Relaxed structures: Fm-3m LiCl(100) on I4/mcm KInTe2(110)

10 cells of LiCl(100) on 3 of KInTe2(110), with [01-1] along [001]; the film is strained by +2.1% and +1.8% in the plane and −1.0% along its normal. The learned potential PET-MAD placed the film on the substrate, for up to three pairs of terminations. DFT then relaxed up to 6 Å on each side of the interface, with the rest of the substrate held and the rest of the film rigid, and the same atoms of each slab alone.

The interface (80 Cl, 24 In, 24 K, 80 Li and 48 Te atoms), relaxed in r2SCAN+rVV10:
256
Lattice="3.782 6.2857 0 -17.5613 6.2857 0 0 0 57.6" pbc="T T F"
K -11.384 4.709 6.683
K -4.27 4.709 6.683
K -14.717 10.995 6.683
Te -2.601 1.57 7.154
Te -13.048 7.855 7.154
Te -5.933 7.855 7.154
In -1.644 3.112 9.347
In -14.016 6.313 9.343
In -6.901 6.313 9.343
In 0.213 6.313 9.343
In -12.091 9.397 9.347
In -4.977 9.397 9.347
Te -6.003 3.626 9.382
Te 1.112 3.625 9.382
Te -9.658 5.8 9.383
Te -2.544 5.8 9.383
Te -9.335 9.911 9.382
Te -12.991 12.086 9.383
Te -2.61 1.569 11.499
Te -13.056 7.855 11.499
Te -5.942 7.855 11.499
K 0.945 1.571 12.405
K -11.392 4.714 12.405
K -4.278 4.714 12.405
K 2.837 4.714 12.405
K -9.501 7.857 12.405
K -2.387 7.857 12.405
Te -7.835 4.714 13.3
Te -0.721 4.714 13.3
Te -11.168 11 13.3
Te -0.767 0.461 15.454
Te -4.457 2.682 15.454
In -8.781 3.143 15.454
In -1.666 3.143 15.454
In -14.004 6.286 15.454
In -6.89 6.286 15.454
In 0.225 6.286 15.454
Te -11.213 6.747 15.454
Te -4.099 6.747 15.454
Te -14.904 8.967 15.454
Te -7.789 8.967 15.454
In -12.113 9.428 15.454
Te -7.835 4.714 17.607
Te -0.721 4.714 17.607
Te -11.168 11 17.607
K 0.945 1.571 18.502
K -11.392 4.714 18.502
K -4.278 4.714 18.502
K 2.836 4.714 18.502
K -9.501 7.857 18.502
K -2.387 7.857 18.502
Te -2.612 1.571 19.396
Te -13.059 7.857 19.396
Te -5.944 7.857 19.396
In -8.781 3.143 21.55
In -1.666 3.143 21.55
Te -5.99 3.604 21.55
Te 1.125 3.604 21.55
Te -9.68 5.824 21.55
Te -2.566 5.824 21.55
In -14.004 6.286 21.55
In -6.89 6.286 21.55
In 0.225 6.286 21.55
In -12.113 9.428 21.55
Te -9.322 9.89 21.55
Te -13.013 12.11 21.55
Te -2.612 1.571 23.703
Te -13.059 7.857 23.703
Te -5.944 7.857 23.703
K 0.945 1.571 24.598
K -11.392 4.714 24.598
K -4.278 4.714 24.598
K 2.836 4.714 24.598
K -9.501 7.857 24.598
K -2.387 7.857 24.598
Te -7.831 4.713 25.474
Te -0.71 4.716 25.541
Te -11.182 10.991 25.519
Te -4.438 2.677 27.636
In -8.787 3.165 27.632
In -6.882 6.267 27.631
Te -11.234 6.734 27.609
Te -4.121 6.757 27.598
Te -7.764 8.961 27.585
Te -0.772 0.485 27.671
In -1.68 3.166 27.693
In -13.993 6.245 27.677
In 0.25 6.281 27.685
Te -14.894 8.93 27.66
In -12.134 9.419 27.663
Te -7.836 4.715 29.809
Te -11.177 10.97 29.844
Te -0.709 4.722 29.862
K -9.47 7.853 30.246
K -2.438 7.853 30.295
K -16.59 7.843 30.419
Li -1.079 4.857 33.023
Li -10.55 10.618 33.104
Cl -0.466 2.321 33.197
Cl -3.651 4.266 33.201
Cl -11.762 4.872 33.187
Cl -14.949 6.846 33.204
Cl -1.715 7.42 33.225
Cl -9.899 8.014 33.229
Li -9.241 5.4 33.321
Cl 1.445 5.519 33.255
Cl -6.761 6.19 33.289
Cl -4.834 9.223 33.259
Cl -13.047 9.9 33.268
Li -2.974 1.752 33.388
Li -6.135 3.75 33.4
Li -12.439 7.378 33.401
Li -4.314 6.702 33.474
Li -7.303 8.704 33.458
Li -15.477 9.393 33.497
Li -13.682 12.322 33.475
Li -3.579 4.259 35.743
Li -11.802 4.882 35.735
Cl -1.106 4.879 35.744
Cl -10.508 10.553 35.743
Cl -2.993 1.749 35.793
Li -0.485 2.399 35.765
Cl -6.127 3.631 35.804
Cl -9.273 5.504 35.78
Li 1.359 5.516 35.767
Li -6.785 6.14 35.789
Li -14.922 6.754 35.769
Cl -4.228 6.763 35.831
Cl -12.403 7.391 35.798
Li -1.717 7.371 35.765
Li -9.896 8.043 35.762
Cl -7.383 8.665 35.824
Cl -15.542 9.286 35.837
Li -4.836 9.286 35.782
Li -12.976 9.914 35.774
Cl -13.636 12.431 35.829
Li -2.998 1.742 38.302
Cl -0.485 2.371 38.302
Li -6.131 3.628 38.302
Cl -3.619 4.256 38.302
Cl -11.778 4.885 38.302
Li -1.106 4.885 38.302
Li -9.266 5.514 38.302
Cl 1.406 5.514 38.302
Cl -6.753 6.142 38.302
Cl -14.912 6.771 38.302
Li -4.241 6.771 38.302
Li -12.4 7.399 38.302
Cl -1.728 7.399 38.302
Cl -9.887 8.028 38.302
Li -7.375 8.656 38.302
Li -15.534 9.285 38.302
Cl -4.862 9.285 38.302
Cl -13.021 9.914 38.302
Li -10.509 10.542 38.302
Li -13.643 12.428 38.302
Cl -2.998 1.742 40.817
Li -0.485 2.371 40.817
Cl -6.131 3.628 40.817
Li -3.619 4.256 40.817
Li -11.778 4.885 40.817
Cl -1.106 4.885 40.817
Cl -9.266 5.514 40.817
Li 1.406 5.514 40.817
Li -6.753 6.142 40.817
Li -14.912 6.771 40.817
Cl -4.241 6.771 40.817
Cl -12.4 7.399 40.817
Li -1.728 7.399 40.817
Li -9.887 8.028 40.817
Cl -7.375 8.656 40.817
Cl -15.534 9.285 40.817
Li -4.862 9.285 40.817
Li -13.021 9.914 40.817
Cl -10.509 10.542 40.817
Cl -13.643 12.428 40.817
Li -2.998 1.742 43.332
Cl -0.485 2.371 43.332
Li -6.131 3.628 43.332
Cl -3.619 4.256 43.332
Cl -11.778 4.885 43.332
Li -1.106 4.885 43.332
Li -9.266 5.514 43.332
Cl 1.406 5.514 43.332
Cl -6.753 6.142 43.332
Cl -14.912 6.771 43.332
Li -4.241 6.771 43.332
Li -12.4 7.399 43.332
Cl -1.728 7.399 43.332
Cl -9.887 8.028 43.332
Li -7.375 8.656 43.332
Li -15.534 9.285 43.332
Cl -4.862 9.285 43.332
Cl -13.021 9.914 43.332
Li -10.509 10.542 43.332
Li -13.643 12.428 43.332
Cl -2.998 1.742 45.847
Li -0.485 2.371 45.847
Cl -6.131 3.628 45.847
Li -3.619 4.256 45.847
Li -11.778 4.885 45.847
Cl -1.106 4.885 45.847
Cl -9.266 5.514 45.847
Li 1.406 5.514 45.847
Li -6.753 6.142 45.847
Li -14.912 6.771 45.847
Cl -4.241 6.771 45.847
Cl -12.4 7.399 45.847
Li -1.728 7.399 45.847
Li -9.887 8.028 45.847
Cl -7.375 8.656 45.847
Cl -15.534 9.285 45.847
Li -4.862 9.285 45.847
Li -13.021 9.914 45.847
Cl -10.509 10.542 45.847
Cl -13.643 12.428 45.847
Cl -0.486 2.37 48.333
Cl -3.62 4.256 48.333
Cl -11.779 4.885 48.333
Cl 1.405 5.513 48.333
Cl -6.754 6.142 48.333
Cl -14.913 6.77 48.333
Cl -1.729 7.399 48.333
Cl -9.888 8.027 48.333
Cl -4.863 9.284 48.333
Cl -13.022 9.913 48.333
Li -2.986 1.751 48.398
Li -6.12 3.637 48.398
Li -1.095 4.894 48.398
Li -9.254 5.523 48.398
Li -4.229 6.78 48.398
Li -12.388 7.408 48.398
Li -7.363 8.665 48.398
Li -15.522 9.294 48.398
Li -10.497 10.551 48.398
Li -13.631 12.437 48.398
Li -0.482 2.378 50.738
Li -3.616 4.263 50.738
Li -11.775 4.892 50.738
Li 1.409 5.52 50.738
Li -6.75 6.149 50.738
Li -14.909 6.778 50.738
Li -1.725 7.406 50.738
Li -9.884 8.035 50.738
Li -4.859 9.292 50.738
Li -13.018 9.92 50.738
Cl -2.995 1.744 50.911
Cl -6.129 3.629 50.911
Cl -1.104 4.886 50.911
Cl -9.263 5.515 50.911
Cl -4.238 6.772 50.911
Cl -12.397 7.401 50.911
Cl -7.372 8.658 50.911
Cl -15.531 9.287 50.911
Cl -10.506 10.544 50.911
Cl -13.64 12.429 50.911

The strained slab of Fm-3m LiCl(100) alone (80 Cl and 80 Li atoms), relaxed in r2SCAN+rVV10:
160
Lattice="3.782 6.2857 0 -17.5613 6.2857 0 0 0 30.72" pbc="T T F"
Cl -0.489 2.364 6.526
Cl -3.623 4.246 6.524
Cl -11.781 4.88 6.524
Cl 1.407 5.503 6.523
Cl -6.749 6.134 6.525
Cl -14.908 6.763 6.526
Cl -1.733 7.393 6.526
Cl -9.888 8.022 6.524
Cl -4.869 9.282 6.526
Cl -13.03 9.912 6.523
Li -2.996 1.741 6.705
Li -6.117 3.636 6.704
Li -1.119 4.886 6.712
Li -9.269 5.513 6.706
Li -4.257 6.772 6.702
Li -12.406 7.388 6.702
Li -7.377 8.676 6.701
Li -15.528 9.301 6.701
Li -10.517 10.545 6.712
Li -13.654 12.421 6.703
Li -0.485 2.366 9.018
Li -3.624 4.254 9.032
Li -11.778 4.881 9.032
Li 1.404 5.508 9.033
Li -6.758 6.138 9.029
Li -14.917 6.771 9.021
Li -1.734 7.396 9.018
Li -9.89 8.024 9.021
Li -4.862 9.281 9.024
Li -13.022 9.913 9.032
Cl -3.001 1.733 9.099
Cl -6.134 3.62 9.099
Cl -1.11 4.877 9.103
Cl -9.266 5.508 9.099
Cl -4.243 6.765 9.1
Cl -12.4 7.394 9.099
Cl -7.377 8.65 9.099
Cl -15.536 9.276 9.1
Cl -10.51 10.535 9.101
Cl -13.644 12.422 9.1
Li -3 1.735 11.588
Cl -0.487 2.364 11.588
Li -6.134 3.621 11.588
Cl -3.621 4.25 11.588
Cl -11.78 4.878 11.588
Li -1.109 4.878 11.588
Li -9.268 5.507 11.588
Cl 1.404 5.507 11.588
Cl -6.755 6.135 11.588
Cl -14.915 6.764 11.588
Li -4.243 6.764 11.588
Li -12.402 7.392 11.588
Cl -1.73 7.392 11.588
Cl -9.889 8.021 11.588
Li -7.377 8.649 11.588
Li -15.536 9.278 11.588
Cl -4.864 9.278 11.588
Cl -13.023 9.907 11.588
Li -10.511 10.535 11.588
Li -13.645 12.421 11.588
Cl -3 1.735 14.103
Li -0.487 2.364 14.103
Cl -6.134 3.621 14.103
Li -3.621 4.25 14.103
Li -11.78 4.878 14.103
Cl -1.109 4.878 14.103
Cl -9.268 5.507 14.103
Li 1.404 5.507 14.103
Li -6.755 6.135 14.103
Li -14.915 6.764 14.103
Cl -4.243 6.764 14.103
Cl -12.402 7.392 14.103
Li -1.73 7.392 14.103
Li -9.889 8.021 14.103
Cl -7.377 8.649 14.103
Cl -15.536 9.278 14.103
Li -4.864 9.278 14.103
Li -13.023 9.907 14.103
Cl -10.511 10.535 14.103
Cl -13.645 12.421 14.103
Li -3 1.735 16.618
Cl -0.487 2.364 16.618
Li -6.134 3.621 16.618
Cl -3.621 4.25 16.618
Cl -11.78 4.878 16.618
Li -1.109 4.878 16.618
Li -9.268 5.507 16.618
Cl 1.404 5.507 16.618
Cl -6.755 6.135 16.618
Cl -14.915 6.764 16.618
Li -4.243 6.764 16.618
Li -12.402 7.392 16.618
Cl -1.73 7.392 16.618
Cl -9.889 8.021 16.618
Li -7.377 8.649 16.618
Li -15.536 9.278 16.618
Cl -4.864 9.278 16.618
Cl -13.023 9.907 16.618
Li -10.511 10.535 16.618
Li -13.645 12.421 16.618
Cl -3 1.735 19.134
Li -0.487 2.364 19.134
Cl -6.134 3.621 19.134
Li -3.621 4.25 19.134
Li -11.78 4.878 19.134
Cl -1.109 4.878 19.134
Cl -9.268 5.507 19.134
Li 1.404 5.507 19.134
Li -6.755 6.135 19.134
Li -14.915 6.764 19.134
Cl -4.243 6.764 19.134
Cl -12.402 7.392 19.134
Li -1.73 7.392 19.134
Li -9.889 8.021 19.134
Cl -7.377 8.649 19.134
Cl -15.536 9.278 19.134
Li -4.864 9.278 19.134
Li -13.023 9.907 19.134
Cl -10.511 10.535 19.134
Cl -13.645 12.421 19.134
Cl -0.488 2.363 21.619
Cl -3.623 4.249 21.619
Cl -11.782 4.878 21.619
Cl 1.403 5.506 21.619
Cl -6.757 6.135 21.619
Cl -14.916 6.763 21.619
Cl -1.732 7.392 21.619
Cl -9.891 8.02 21.619
Cl -4.866 9.277 21.619
Cl -13.025 9.906 21.619
Li -2.988 1.744 21.684
Li -6.122 3.63 21.684
Li -1.097 4.887 21.684
Li -9.256 5.516 21.684
Li -4.231 6.773 21.684
Li -12.39 7.401 21.684
Li -7.365 8.659 21.684
Li -15.525 9.287 21.684
Li -10.499 10.544 21.684
Li -13.634 12.43 21.684
Li -0.484 2.371 24.024
Li -3.618 4.256 24.024
Li -11.777 4.885 24.024
Li 1.407 5.513 24.024
Li -6.752 6.142 24.024
Li -14.911 6.771 24.024
Li -1.727 7.399 24.024
Li -9.886 8.028 24.024
Li -4.861 9.285 24.024
Li -13.02 9.914 24.024
Cl -2.997 1.737 24.197
Cl -6.131 3.622 24.197
Cl -1.106 4.88 24.197
Cl -9.266 5.508 24.197
Cl -4.24 6.765 24.197
Cl -12.4 7.394 24.197
Cl -7.375 8.651 24.197
Cl -15.534 9.28 24.197
Cl -10.509 10.537 24.197
Cl -13.643 12.422 24.197
